Relaxed structures: Fm-3m Pt(111) on I4/mmm Na4OI2(001)

10 cells of Pt(111) on 3 of Na4OI2(001), with [1-21] along [010]; the film is strained by −0.8% and −4.5% in the plane and +3.6% along its normal. The learned potential PET-MAD placed the film on the substrate, for up to three pairs of terminations. DFT then relaxed up to 6 Å on each side of the interface, with the rest of the substrate held and the rest of the film rigid, and the same atoms of each slab alone.

The strained slab of Fm-3m Pt(111) alone (Pt60), relaxed in r2SCAN+rVV10:
60
Lattice="4.6013 0 0 0 13.8039 0 0 0 25.6" pbc="T T F"
Pt 4.502 0.156 6.918
Pt 2.201 1.536 6.918
Pt 4.502 2.916 6.918
Pt 2.201 4.297 6.918
Pt 4.502 5.677 6.918
Pt 2.201 7.058 6.918
Pt 4.502 8.438 6.918
Pt 2.201 9.818 6.918
Pt 4.502 11.199 6.918
Pt 2.201 12.579 6.918
Pt 1.227 0.58 9.297
Pt 3.528 1.96 9.297
Pt 1.227 3.341 9.297
Pt 3.528 4.721 9.297
Pt 1.227 6.102 9.297
Pt 3.528 7.482 9.297
Pt 1.227 8.862 9.297
Pt 3.528 10.243 9.297
Pt 1.227 11.623 9.297
Pt 3.528 13.004 9.297
Pt 2.443 1.176 11.653
Pt 0.143 2.556 11.653
Pt 2.443 3.937 11.653
Pt 0.143 5.317 11.653
Pt 2.443 6.697 11.653
Pt 0.143 8.078 11.653
Pt 2.443 9.458 11.653
Pt 0.143 10.838 11.653
Pt 2.443 12.219 11.653
Pt 0.143 13.599 11.653
Pt 1.388 0.3 14.019
Pt 3.688 1.68 14.019
Pt 1.388 3.06 14.019
Pt 3.688 4.441 14.019
Pt 1.388 5.821 14.019
Pt 3.688 7.202 14.019
Pt 1.388 8.582 14.019
Pt 3.688 9.962 14.019
Pt 1.388 11.343 14.019
Pt 3.688 12.723 14.019
Pt 2.915 0.296 16.357
Pt 0.614 1.677 16.357
Pt 2.915 3.057 16.357
Pt 0.614 4.438 16.357
Pt 2.915 5.818 16.357
Pt 0.614 7.198 16.357
Pt 2.915 8.579 16.357
Pt 0.614 9.959 16.357
Pt 2.915 11.34 16.357
Pt 0.614 12.72 16.357
Pt 4.437 0.298 18.739
Pt 2.136 1.679 18.739
Pt 4.437 3.059 18.739
Pt 2.136 4.44 18.739
Pt 4.437 5.82 18.739
Pt 2.136 7.2 18.739
Pt 4.437 8.581 18.739
Pt 2.136 9.961 18.739
Pt 4.437 11.342 18.739
Pt 2.136 12.722 18.739
